Relaxed structures from a DFT study of Al on Si's site at the extrinsic stacking fault on (111) in Si (Fd-3m)

They can include metastable forms, forms that only their symmetry keeps from distorting, and reference structures, such as a clean host or a free molecule. Many lattices were held, and may come from another functional. Learned potentials proposed many of the starting structures, and made any amorphous part.

A periodic cell with the fault and a point defect at one site (1 Al and 239 Si atoms, charge -1), relaxed in r2SCAN:
240
Lattice="11.54 -6.6626 0 0 13.3252 0 0 0 31.4439" pbc="T T T"
Si 5.771 -3.332 2.339
Si 9.618 -3.332 2.339
Si 0.001 0 2.34
Si 3.847 0 2.339
Si 7.694 0 2.338
Si 1.924 3.331 2.339
Si 5.77 3.331 2.339
Si 9.618 3.332 2.339
Si 0.001 6.663 2.339
Si 3.847 6.663 2.339
Si 7.695 6.662 2.339
Si 1.924 9.994 2.339
Si 7.695 -4.442 3.126
Si 1.924 -1.11 3.127
Si 5.77 -1.11 3.124
Si 9.618 -1.111 3.124
Si 0.001 2.22 3.127
Si 3.847 2.22 3.126
Si 7.695 2.221 3.124
Si 1.924 5.551 3.124
Si 5.771 5.552 3.124
Si 9.618 5.552 3.127
Si 0.001 8.884 3.126
Si 3.847 8.884 3.124
Si 7.694 -4.442 5.481
Si 1.924 -1.11 5.482
Si 5.77 -1.11 5.478
Si 9.617 -1.112 5.478
Si 0.001 2.221 5.482
Si 3.847 2.221 5.48
Si 7.695 2.221 5.478
Si 1.924 5.551 5.478
Si 5.772 5.553 5.479
Si 9.618 5.552 5.482
Si 0.001 8.884 5.48
Si 3.846 8.884 5.478
Si 9.618 -5.552 6.269
Si 3.848 -2.221 6.267
Si 7.692 -2.22 6.263
Si 1.924 1.11 6.269
Si 5.772 1.111 6.263
Si 9.618 1.109 6.264
Si 0.001 4.442 6.266
Si 3.849 4.443 6.264
Si 7.694 4.441 6.266
Si 1.924 7.771 6.264
Si 5.769 7.774 6.264
Si 0.001 11.105 6.269
Si 9.619 -5.553 8.625
Si 3.846 -2.221 8.621
Si 7.69 -2.22 8.617
Si 1.921 1.11 8.625
Si 5.772 1.112 8.617
Si 9.617 1.107 8.617
Si 0 4.442 8.621
Si 3.85 4.443 8.618
Si 7.694 4.442 8.621
Si 1.923 7.77 8.617
Si 5.768 7.775 8.618
Si 0 11.106 8.625
Si 5.769 -3.331 9.408
Si 9.612 -3.329 9.402
Si 0 0 9.422
Si 3.851 0.003 9.402
Si 7.693 0 9.405
Si 1.928 3.334 9.402
Si 5.771 3.332 9.407
Si 9.617 3.326 9.402
Si 0 6.662 9.408
Si 3.847 6.663 9.406
Si 7.69 6.665 9.402
Si 1.924 9.989 9.402
Si 5.772 -3.333 11.763
Si 9.616 -3.329 11.752
Si 0 -0.001 11.777
Si 3.849 -0.001 11.752
Si 7.693 0 11.76
Si 1.923 3.334 11.752
Si 5.768 3.33 11.762
Si 9.614 3.329 11.752
Si 0 6.664 11.763
Si 3.847 6.662 11.76
Si 7.69 6.661 11.751
Si 1.925 9.992 11.752
Si 7.697 -4.444 12.548
Si 1.938 -1.12 12.541
Si 5.771 -1.111 12.55
Si 9.615 -1.109 12.55
Si 0 2.237 12.541
Si 3.843 2.219 12.547
Si 9.602 5.543 12.541
Si 0 8.887 12.548
Si 7.693 2.219 12.55
Si 1.924 5.553 12.55
Si 5.769 5.552 12.55
Si 3.847 8.882 12.55
Si 7.703 -4.447 14.925
Si 1.975 -1.139 14.899
Si 5.787 -1.113 14.926
Si 9.61 -1.095 14.926
Si 3.837 2.215 14.925
Si 7.682 2.206 14.927
Si 0.001 2.28 14.899
Si 5.752 5.55 14.926
Si 9.566 5.523 14.899
Si 1.931 5.569 14.927
Si 0 8.894 14.925
Si 3.857 8.87 14.927
Si 5.777 -3.336 15.702
Si 9.622 -3.31 15.695
Al 0 0 15.697
Si 3.863 -0.015 15.695
Si 7.693 -0.001 15.707
Si 5.763 3.327 15.701
Si 9.594 3.325 15.695
Si 1.918 3.353 15.695
Si 7.677 6.646 15.695
Si 0 6.67 15.701
Si 3.847 6.663 15.708
Si 1.945 9.988 15.694
Si 5.771 -3.332 18.056
Si 9.619 -3.338 18.052
Si 0 0 18.108
Si 3.84 0.002 18.053
Si 7.694 0 18.059
Si 1.922 3.324 18.052
Si 5.769 3.331 18.056
Si 9.623 3.337 18.052
Si 0 6.664 18.056
Si 3.847 6.663 18.06
Si 7.702 6.665 18.052
Si 1.919 9.999 18.052
Si 3.845 -2.219 18.84
Si 7.698 -2.223 18.841
Si 5.766 1.108 18.841
Si 9.617 1.116 18.841
Si 0 4.44 18.84
Si 3.842 4.439 18.841
Si 7.695 4.443 18.84
Si 1.924 7.779 18.841
Si 5.775 7.77 18.841
Si 9.621 -5.554 18.866
Si 1.919 1.108 18.866
Si 0.001 11.11 18.865
Si 9.607 -5.546 21.232
Si 3.845 -2.22 21.216
Si 7.693 -2.221 21.217
Si 1.934 1.117 21.232
Si 5.77 1.111 21.217
Si 9.616 1.11 21.217
Si 0 4.441 21.216
Si 3.847 4.443 21.217
Si 7.695 4.443 21.216
Si 1.923 7.773 21.217
Si 5.77 7.773 21.217
Si 0 11.093 21.232
Si 5.769 -3.33 22.005
Si 9.616 -3.327 22.014
Si 0.001 0.001 22.003
Si 3.851 0 22.014
Si 7.693 0 22.005
Si 1.925 3.336 22.014
Si 5.771 3.333 22.005
Si 9.614 3.329 22.014
Si 0 6.662 22.005
Si 3.847 6.664 22.005
Si 7.69 6.662 22.014
Si 1.926 9.992 22.014
Si 5.77 -3.332 24.36
Si 9.617 -3.328 24.365
Si 0 0 24.356
Si 3.849 -0.002 24.365
Si 7.693 0 24.36
Si 1.923 3.335 24.365
Si 5.769 3.332 24.359
Si 9.613 3.33 24.365
Si 0 6.663 24.36
Si 3.846 6.663 24.36
Si 7.69 6.66 24.365
Si 1.926 9.993 24.365
Si 7.693 -4.442 25.146
Si 1.923 -1.11 25.146
Si 5.772 -1.112 25.149
Si 9.616 -1.108 25.149
Si 0 2.221 25.146
Si 3.847 2.221 25.146
Si 7.691 2.22 25.149
Si 1.923 5.555 25.149
Si 5.768 5.551 25.149
Si 9.617 5.553 25.146
Si 0 8.884 25.146
Si 3.849 8.883 25.149
Si 7.694 -4.442 27.501
Si 1.924 -1.111 27.5
Si 5.772 -1.111 27.503
Si 9.617 -1.109 27.503
Si 0 2.221 27.5
Si 3.847 2.221 27.501
Si 7.692 2.22 27.503
Si 1.923 5.554 27.503
Si 5.769 5.551 27.503
Si 9.617 5.552 27.5
Si 0 8.883 27.501
Si 3.848 8.883 27.503
Si 9.617 -5.552 28.287
Si 3.847 -2.221 28.287
Si 7.695 -2.221 28.289
Si 1.923 1.11 28.286
Si 5.769 1.11 28.288
Si 9.617 1.111 28.288
Si 0 4.442 28.287
Si 3.846 4.441 28.289
Si 7.693 4.442 28.287
Si 1.924 7.774 28.289
Si 5.771 7.772 28.289
Si 0 11.105 28.286
Si 9.617 -5.553 30.642
Si 3.848 -2.221 30.642
Si 7.695 -2.221 30.643
Si 1.924 1.11 30.641
Si 5.77 1.11 30.643
Si 9.618 1.111 30.643
Si 0.001 4.442 30.642
Si 3.847 4.441 30.643
Si 7.694 4.442 30.642
Si 1.924 7.774 30.643
Si 5.771 7.773 30.643
Si 0.001 11.104 30.641
Si 5.771 -3.331 31.429
Si 9.618 -3.332 31.429
Si 0.001 0 31.428
Si 3.847 0 31.428
Si 7.694 0 31.428
Si 1.924 3.33 31.428
Si 5.77 3.331 31.429
Si 9.618 3.332 31.428
Si 0.001 6.663 31.428
Si 3.847 6.662 31.428
Si 7.695 6.662 31.429
Si 1.924 9.995 31.428

A periodic cell with the fault and a point defect at one site (1 Al and 239 Si atoms, charge -1), relaxed in r2SCAN:
240
Lattice="11.54 -6.6626 0 0 13.3252 0 0 0 31.4439" pbc="T T T"
Si 5.77 -3.332 2.339
Si 9.616 -3.331 2.339
Si 0.002 0.001 2.336
Si 3.846 0 2.339
Si 7.691 0.001 2.336
Si 1.923 3.331 2.339
Si 5.77 3.331 2.34
Si 9.617 3.331 2.339
Si -0.001 6.662 2.339
Si 3.847 6.66 2.336
Si 7.694 6.662 2.339
Si 1.923 9.993 2.339
Si 7.693 -4.442 3.126
Si 1.923 -1.111 3.124
Si 5.77 -1.111 3.124
Si 9.614 -1.109 3.122
Si 0 2.221 3.124
Si 3.847 2.22 3.126
Si 7.694 2.22 3.125
Si 1.923 5.552 3.124
Si 5.77 5.552 3.124
Si 9.619 5.553 3.122
Si 0 8.883 3.126
Si 3.847 8.88 3.122
Si 7.693 -4.442 5.482
Si 5.769 -1.112 5.479
Si 9.611 -1.109 5.475
Si -0.001 2.221 5.479
Si 3.846 2.22 5.482
Si 7.693 2.221 5.479
Si 1.922 5.551 5.479
Si 5.77 5.552 5.479
Si 9.621 5.554 5.475
Si -0.001 8.883 5.482
Si 3.846 8.877 5.475
Si 1.923 12.213 5.479
Si 9.617 -5.552 6.268
Si 7.692 -2.221 6.268
Si 11.533 -2.218 6.257
Si 1.922 1.109 6.266
Si 5.771 1.109 6.266
Si 9.615 1.11 6.268
Si 3.846 4.442 6.266
Si 7.699 4.445 6.257
Si 1.923 7.771 6.268
Si 5.77 7.771 6.268
Si 0 11.104 6.268
Si 3.846 11.097 6.257
Si 9.618 -5.552 8.624
Si 7.691 -2.221 8.624
Si 11.531 -2.217 8.607
Si 1.924 1.11 8.62
Si 5.768 1.11 8.621
Si 9.614 1.11 8.624
Si 3.846 4.44 8.621
Si 7.7 4.445 8.607
Si 1.923 7.77 8.624
Si 5.769 7.77 8.624
Si 0.001 11.105 8.624
Si 3.846 11.094 8.607
Si 9.615 -3.33 9.407
Si 0.002 0.001 9.412
Si 3.846 -0.017 9.391
Si 7.69 0.001 9.412
Si 11.537 -0.001 9.407
Si 1.909 3.338 9.391
Si 5.783 3.339 9.391
Si 9.617 3.333 9.407
Si 3.846 6.659 9.412
Si 7.695 6.661 9.407
Si 1.924 9.992 9.407
Si 5.768 9.992 9.407
Si 3.846 0.003 11.734
Si 1.926 3.329 11.734
Si 5.766 3.329 11.734
Si 5.768 -3.328 11.762
Si 9.62 -3.333 11.763
Si 0.004 0.002 11.768
Si 7.689 0.002 11.768
Si 9.612 3.33 11.763
Si 0.002 6.659 11.762
Si 3.846 6.657 11.768
Si 7.69 6.659 11.763
Si 1.924 9.997 11.763
Si 7.693 -4.443 12.547
Si 9.615 -1.11 12.549
Si 3.847 2.221 12.479
Si 9.618 5.553 12.55
Si -0.001 8.883 12.547
Si 3.846 8.881 12.549
Si 1.932 -1.108 12.553
Si 5.761 -1.108 12.553
Si 0.007 2.226 12.553
Si 7.686 2.226 12.553
Si 1.921 5.542 12.553
Si 5.771 5.542 12.553
Si 7.693 -4.442 14.924
Si 11.524 -4.425 14.932
Si 5.763 -1.134 14.932
Si 9.61 -1.107 14.926
Al 3.847 2.22 14.912
Si 7.71 2.238 14.932
Si 1.9 5.557 14.932
Si 5.793 5.558 14.932
Si 9.624 5.556 14.926
Si 0 8.883 14.924
Si 3.847 8.875 14.925
Si 1.93 12.192 14.932
Si 9.6 -3.328 15.704
Si 3.846 -0.053 15.723
Si 0.01 0.005 15.701
Si 7.683 0.005 15.7
Si 11.529 0.012 15.704
Si 9.633 3.334 15.704
Si 1.877 3.357 15.723
Si 5.816 3.357 15.723
Si 3.847 6.651 15.7
Si 7.704 6.675 15.704
Si 1.918 9.977 15.704
Si 5.775 9.977 15.704
Si 9.616 -3.328 18.059
Si 0.004 0.002 18.055
Si 3.847 -0.023 18.06
Si 7.691 0.002 18.055
Si 11.537 -0.001 18.059
Si 1.904 3.343 18.06
Si 5.791 3.343 18.06
Si 9.619 3.335 18.059
Si 3.848 6.659 18.055
Si 7.698 6.662 18.059
Si 1.926 9.991 18.059
Si 5.768 9.991 18.059
Si 9.619 -5.55 18.844
Si 7.691 -2.22 18.844
Si 1.929 1.113 18.836
Si 5.765 1.113 18.836
Si 9.616 1.113 18.844
Si 3.847 4.435 18.836
Si 1.923 7.77 18.844
Si 5.772 7.77 18.844
Si 0.003 11.105 18.844
Si 11.533 -2.217 18.864
Si 7.701 4.446 18.864
Si 3.847 11.096 18.864
Si 9.619 -5.55 21.219
Si 7.692 -2.22 21.219
Si 11.533 -2.216 21.231
Si 1.924 1.111 21.211
Si 5.771 1.111 21.211
Si 9.616 1.112 21.219
Si 3.848 4.442 21.211
Si 7.702 4.446 21.231
Si 1.924 7.771 21.219
Si 5.772 7.771 21.219
Si 0.003 11.105 21.219
Si 3.848 11.095 21.231
Si 9.613 -3.331 22.013
Si 0.003 0.001 22.007
Si 3.848 -0.001 22.004
Si 7.692 0.002 22.006
Si 1.924 3.332 22.004
Si 5.772 3.332 22.004
Si 9.622 3.332 22.013
Si -0.001 6.667 22.013
Si 3.848 6.66 22.006
Si 7.697 6.667 22.013
Si 1.922 9.99 22.013
Si 5.773 9.99 22.013
Si 5.773 -3.333 24.365
Si 9.615 -3.332 24.365
Si 0.002 0 24.36
Si 3.848 0.001 24.357
Si 7.694 0 24.36
Si 1.925 3.331 24.357
Si 5.771 3.331 24.357
Si 9.62 3.331 24.365
Si 0.001 6.665 24.365
Si 3.848 6.662 24.36
Si 7.695 6.665 24.365
Si 1.923 9.992 24.365
Si 1.925 -1.11 25.145
Si 5.771 -1.11 25.145
Si 9.617 -1.11 25.147
Si 0.002 2.222 25.145
Si 3.848 2.221 25.144
Si 7.694 2.221 25.145
Si 1.924 5.552 25.145
Si 5.771 5.552 25.145
Si 9.619 5.553 25.147
Si 3.848 8.883 25.147
Si 7.695 -4.442 25.153
Si 0.001 8.884 25.153
Si 7.694 -4.442 27.505
Si 1.925 -1.11 27.5
Si 5.771 -1.11 27.5
Si 9.617 -1.11 27.501
Si 0.001 2.221 27.5
Si 3.848 2.221 27.499
Si 7.694 2.221 27.5
Si 1.924 5.552 27.5
Si 5.771 5.552 27.5
Si 9.618 5.552 27.501
Si 0.001 8.884 27.506
Si 3.848 8.883 27.501
Si 9.619 -5.552 28.288
Si 3.848 -2.221 28.287
Si 7.694 -2.22 28.288
Si 1.925 1.111 28.286
Si 5.77 1.111 28.286
Si 9.617 1.111 28.288
Si 0.001 4.442 28.287
Si 3.848 4.441 28.286
Si 7.694 4.442 28.287
Si 1.925 7.772 28.288
Si 5.771 7.772 28.288
Si 0.002 11.105 28.288
Si 9.618 -5.552 30.642
Si 3.847 -2.221 30.642
Si 7.693 -2.221 30.642
Si 1.925 1.111 30.641
Si 5.77 1.111 30.641
Si 9.617 1.11 30.642
Si 0 4.442 30.642
Si 3.847 4.441 30.641
Si 7.694 4.441 30.642
Si 1.924 7.772 30.642
Si 5.77 7.772 30.642
Si 0.001 11.105 30.642
Si 5.771 -3.332 31.428
Si 9.617 -3.331 31.428
Si 0.002 0.001 31.427
Si 3.847 0 31.428
Si 7.693 0.001 31.427
Si 1.924 3.331 31.428
Si 5.771 3.331 31.428
Si 9.618 3.331 31.428
Si 0 6.663 31.428
Si 3.847 6.661 31.426
Si 7.694 6.663 31.428
Si 1.924 9.994 31.428

A periodic cell with the fault and a point defect at one site (1 Al and 239 Si atoms, charge -1), relaxed in r2SCAN:
240
Lattice="11.54 -6.6626 0 0 13.3252 0 0 0 31.4439" pbc="T T T"
Si 5.77 -3.332 2.34
Si 9.616 -3.331 2.34
Si 0.003 0.001 2.336
Si 3.847 0 2.341
Si 7.69 0.001 2.335
Si 1.924 3.331 2.341
Si 5.769 3.331 2.341
Si 9.617 3.331 2.34
Si 0 6.662 2.34
Si 3.846 6.659 2.335
Si 7.693 6.662 2.34
Si 1.923 9.994 2.34
Si 7.693 -4.442 3.127
Si 1.923 -1.11 3.126
Si 5.77 -1.11 3.126
Si 9.612 -1.108 3.12
Si 0 2.221 3.126
Si 3.847 2.221 3.13
Si 7.693 2.22 3.126
Si 1.924 5.552 3.126
Si 5.77 5.552 3.126
Si 9.621 5.554 3.12
Si 0 8.883 3.127
Si 3.847 8.879 3.12
Si 7.693 -4.442 5.483
Si 1.925 -1.11 5.481
Si 5.768 -1.11 5.481
Si 9.61 -1.107 5.473
Si 0.001 2.221 5.481
Si 3.847 2.221 5.486
Si 7.692 2.221 5.481
Si 1.923 5.55 5.481
Si 5.77 5.55 5.481
Si 9.623 5.556 5.473
Si 0 8.883 5.483
Si 3.847 8.875 5.473
Si 9.619 -5.551 6.267
Si 7.691 -2.22 6.267
Si 11.53 -2.216 6.254
Si 1.924 1.11 6.274
Si 5.77 1.11 6.275
Si 9.615 1.112 6.267
Si 3.847 4.441 6.274
Si 7.703 4.447 6.254
Si 1.923 7.77 6.267
Si 5.77 7.77 6.267
Si 0.002 11.105 6.267
Si 3.847 11.093 6.254
Si 9.619 -5.552 8.624
Si 7.691 -2.22 8.623
Si 11.533 -2.218 8.603
Si 1.928 1.113 8.631
Si 5.765 1.113 8.631
Si 9.615 1.111 8.623
Si 3.846 4.435 8.631
Si 7.7 4.445 8.603
Si 1.923 7.77 8.624
Si 5.77 7.77 8.623
Si 0.002 11.105 8.623
Si 3.846 11.096 8.603
Si 9.615 -3.329 9.405
Si 0.004 0.001 9.41
Si 3.847 -0.024 9.403
Si 7.69 0.002 9.41
Si 11.537 -0.001 9.405
Si 1.903 3.343 9.403
Si 5.79 3.343 9.403
Si 9.618 3.334 9.405
Si 3.847 6.658 9.41
Si 7.697 6.661 9.405
Si 1.926 9.991 9.405
Si 5.768 9.991 9.405
Si 3.847 -0.055 11.741
Si 1.877 3.357 11.741
Si 5.816 3.357 11.74
Si 9.6 -3.329 11.762
Si 0.009 0.005 11.766
Si 7.683 0.005 11.766
Si 11.529 0.012 11.762
Si 9.633 3.334 11.762
Si 3.846 6.65 11.766
Si 7.704 6.674 11.762
Si 1.918 9.977 11.762
Si 5.775 9.977 11.762
Si 7.693 -4.443 12.542
Si 11.524 -4.426 12.535
Si 5.764 -1.134 12.535
Si 9.61 -1.107 12.541
Si 7.71 2.237 12.535
Si 1.9 5.557 12.535
Si 5.793 5.557 12.535
Si 9.623 5.555 12.541
Si 0 8.883 12.543
Si 3.847 8.875 12.541
Si 1.93 12.191 12.535
Al 3.846 2.22 12.551
Si 7.694 -4.443 14.919
Si 1.932 -1.108 14.914
Si 5.762 -1.108 14.914
Si 9.615 -1.111 14.917
Si 0.007 2.226 14.914
Si 7.686 2.226 14.914
Si 1.922 5.542 14.914
Si 5.771 5.542 14.914
Si 9.618 5.552 14.917
Si 0 8.883 14.919
Si 3.847 8.881 14.917
Si 3.847 2.22 14.985
Si 5.769 -3.329 15.703
Si 9.62 -3.333 15.703
Si 0.004 0.001 15.698
Si 3.847 0.003 15.731
Si 7.689 0.001 15.698
Si 1.927 3.328 15.731
Si 5.766 3.328 15.731
Si 9.612 3.33 15.703
Si 0.002 6.659 15.703
Si 3.846 6.657 15.698
Si 7.69 6.659 15.703
Si 1.924 9.997 15.703
Si 9.616 -3.33 18.056
Si 0.003 0 18.053
Si 3.847 -0.016 18.072
Si 7.691 0.001 18.053
Si 11.537 -0.001 18.057
Si 1.91 3.338 18.072
Si 5.783 3.338 18.072
Si 9.617 3.333 18.057
Si 3.847 6.659 18.053
Si 7.696 6.662 18.057
Si 1.925 9.991 18.056
Si 5.769 9.991 18.057
Si 9.618 -5.552 18.843
Si 7.691 -2.221 18.843
Si 1.924 1.11 18.847
Si 5.769 1.11 18.847
Si 9.615 1.111 18.843
Si 3.846 4.44 18.847
Si 1.923 7.77 18.843
Si 5.77 7.77 18.843
Si 0.002 11.104 18.843
Si 11.532 -2.217 18.859
Si 7.701 4.446 18.859
Si 3.846 11.094 18.859
Si 9.617 -5.552 21.218
Si 7.692 -2.221 21.218
Si 11.535 -2.219 21.228
Si 1.922 1.109 21.22
Si 5.771 1.109 21.22
Si 9.616 1.111 21.218
Si 3.846 4.442 21.22
Si 7.698 4.444 21.228
Si 1.923 7.771 21.218
Si 5.77 7.771 21.218
Si 0.001 11.104 21.218
Si 3.846 11.098 21.228
Si 9.613 -3.332 22.011
Si 0 -0.001 22.009
Si 3.847 -0.002 22.008
Si 7.693 -0.001 22.009
Si 11.539 0.002 22.011
Si 1.922 3.331 22.009
Si 5.771 3.331 22.008
Si 9.62 3.33 22.011
Si 3.847 6.662 22.009
Si 7.695 6.665 22.011
Si 1.922 9.991 22.012
Si 5.772 9.991 22.011
Si 5.771 -3.333 24.364
Si 9.615 -3.333 24.364
Si -0.001 -0.001 24.362
Si 3.846 -0.001 24.361
Si 7.694 -0.001 24.362
Si 1.923 3.331 24.361
Si 5.77 3.331 24.361
Si 9.618 3.33 24.364
Si 0 6.664 24.364
Si 3.846 6.663 24.362
Si 7.693 6.664 24.364
Si 1.922 9.992 24.364
Si 1.923 -1.111 25.147
Si 5.77 -1.111 25.147
Si 9.617 -1.111 25.148
Si 0 2.221 25.147
Si 3.847 2.22 25.146
Si 7.693 2.221 25.147
Si 1.923 5.552 25.147
Si 5.77 5.552 25.147
Si 9.616 5.552 25.148
Si 3.847 8.883 25.148
Si 7.693 -4.442 25.151
Si 0 8.883 25.151
Si 7.693 -4.442 27.504
Si 1.923 -1.111 27.502
Si 5.77 -1.111 27.502
Si 9.617 -1.111 27.502
Si 0 2.22 27.502
Si 3.846 2.22 27.5
Si 7.693 2.22 27.502
Si 1.923 5.552 27.502
Si 5.77 5.552 27.502
Si 9.616 5.552 27.502
Si 0 8.883 27.504
Si 3.847 8.883 27.502
Si 9.617 -5.553 28.288
Si 3.847 -2.221 28.288
Si 7.693 -2.221 28.288
Si 1.924 1.11 28.287
Si 5.769 1.111 28.287
Si 9.616 1.11 28.288
Si 0 4.441 28.288
Si 3.847 4.441 28.287
Si 7.693 4.441 28.288
Si 1.924 7.773 28.288
Si 5.77 7.773 28.288
Si 0 11.104 28.288
Si 9.617 -5.552 30.643
Si 3.846 -2.221 30.643
Si 7.693 -2.221 30.643
Si 1.924 1.111 30.641
Si 5.769 1.111 30.641
Si 9.616 1.11 30.643
Si 0 4.441 30.643
Si 3.847 4.44 30.641
Si 7.693 4.441 30.643
Si 1.923 7.773 30.643
Si 5.77 7.773 30.643
Si 0 11.104 30.643
Si 5.77 -3.332 31.429
Si 9.617 -3.332 31.429
Si 0.001 0.001 31.426
Si 3.847 0 31.429
Si 7.692 0.001 31.426
Si 1.924 3.331 31.43
Si 5.77 3.331 31.429
Si 9.617 3.331 31.429
Si 0 6.663 31.429
Si 3.847 6.661 31.426
Si 7.693 6.663 31.429
Si 1.923 9.994 31.429
